Relaxed structures: In0.4375Ga0.5625Sb/In0.875Ga0.125Sb on In0.25Al0.75Sb(001)

Each layer is strained to the substrate's lattice, and an alloy is one quasirandom cell.

Bulk In0.875Ga0.125Sb, strained in its (001) plane (In0.875Ga0.125Sb), relaxed in r2SCAN+rVV10:
{"group": "C2", "cell": {"a": 12.51, "b": 12.51, "c": 13.408, "beta": 90.0}, "sites": [["Ga", "4c", 0.1224, 0.6252, 0.3772], ["In", "4c", 0.1228, 0.6245, 0.8729], ["In", "4c", 0.1243, 0.3773, 0.1269], ["In", "4c", 0.1247, 0.873, 0.623], ["In", "4c", 0.1254, 0.8729, 0.1273], ["In", "4c", 0.1257, 0.3769, 0.6229], ["In", "4c", 0.1274, 0.1243, 0.3771], ["In", "4c", 0.1275, 0.1257, 0.8728], ["Sb", "2a", 0, 0.2512, 0], ["Sb", "2a", 0, 0.7499, 0], ["Sb", "2b", 0, 0.2496, 0.5], ["Sb", "2b", 0, 0.7402, 0.5], ["Sb", "4c", 0.0006, 0.9996, 0.2517], ["Sb", "4c", 0.0048, 0.5051, 0.2569], ["Sb", "4c", 0.2436, 0.7455, 0.2588], ["Sb", "4c", 0.2446, 0.5051, 0.4932], ["Sb", "4c", 0.2493, 0.4994, 0.9983], ["Sb", "4c", 0.2499, 0.25, 0.2499]]}

A superlattice of the two layers (17 Ga, 31 In and 48 Sb atoms), relaxed in r2SCAN:
96
Lattice="8.8459 0 0 0 8.8459 0 0 0 39.0916" pbc="T T T"
In 8.83 8.835 0.746
Ga 4.438 4.436 0.8
In 8.834 4.431 0.809
Ga 4.436 8.837 0.845
Sb 6.568 0.008 2.436
Sb 6.533 4.418 2.419
Sb 2.315 4.497 2.361
Sb 2.275 8.764 2.376
Ga 6.578 2.228 3.938
Ga 2.258 6.618 3.929
Ga 6.593 6.622 3.921
In 2.247 2.218 3.984
Sb 8.843 6.556 5.367
Sb 8.725 2.3 5.488
Sb 4.43 6.635 5.485
Sb 4.529 2.207 5.607
Ga 4.453 4.458 7.033
Ga 8.8 4.467 7.016
Ga 4.463 8.807 7.036
In 8.806 8.812 7.042
Sb 2.212 4.428 8.47
Sb 2.318 0.002 8.557
Sb 6.617 4.525 8.588
Sb 6.525 8.745 8.676
In 2.279 2.239 10.227
In 6.581 2.233 10.232
In 2.262 6.614 10.224
Ga 6.569 6.612 10.226
Sb 8.737 6.65 11.719
Sb 0.008 2.193 11.84
Sb 4.521 6.61 11.914
Sb 4.431 2.228 12.032
In 8.804 4.464 13.443
Ga 4.461 4.458 13.491
Ga 4.462 8.805 13.461
In 8.804 8.8 13.505
Sb 2.293 4.532 14.991
Sb 2.325 8.728 15.022
Sb 6.549 4.429 15.116
Sb 6.515 8.842 15.147
In 2.264 2.223 16.573
Ga 6.558 2.232 16.627
Ga 2.28 6.611 16.615
Ga 6.579 6.618 16.638
Sb 0.014 6.631 18.034
Sb 8.756 2.21 18.093
Sb 4.421 6.552 18.214
Sb 4.491 2.299 18.275
Ga 4.438 4.44 19.836
In 8.842 4.436 19.776
In 8.836 8.829 19.772
In 4.431 8.834 19.852
Sb 2.293 4.404 21.403
Sb 6.563 4.447 21.415
Sb 2.188 0.022 21.499
Sb 6.658 8.828 21.511
In 6.629 2.24 23.141
In 2.219 6.61 23.132
In 2.221 2.239 23.205
In 6.629 6.611 23.184
Sb 0.013 6.622 24.85
Sb 4.455 2.212 24.893
Sb 8.818 2.223 24.882
Sb 4.411 6.634 24.86
In 4.45 4.441 26.577
In 8.82 4.441 26.577
In 4.449 8.828 26.58
In 8.819 8.827 26.577
Sb 2.219 0.004 28.249
Sb 2.21 4.422 28.226
Sb 6.637 4.513 28.322
Sb 6.625 8.746 28.345
In 2.228 2.228 29.933
In 6.63 2.22 29.932
In 2.218 6.621 29.933
Ga 6.62 6.613 29.939
Sb 8.751 6.63 31.517
Sb 0.008 2.209 31.61
Sb 4.428 2.305 31.65
Sb 4.511 6.55 31.562
Ga 4.448 4.448 33.197
In 4.441 8.828 33.203
In 8.837 4.446 33.272
In 8.83 8.817 33.268
Sb 6.514 4.413 34.847
Sb 2.346 4.456 34.817
Sb 6.605 0.015 34.944
Sb 2.243 8.821 34.914
In 2.296 2.24 36.551
In 6.56 2.24 36.62
In 2.298 6.612 36.612
In 6.562 6.611 36.569
Sb 0.022 2.241 38.182
Sb 8.833 6.603 38.168
Sb 4.407 2.206 38.422
Sb 4.453 6.644 38.407
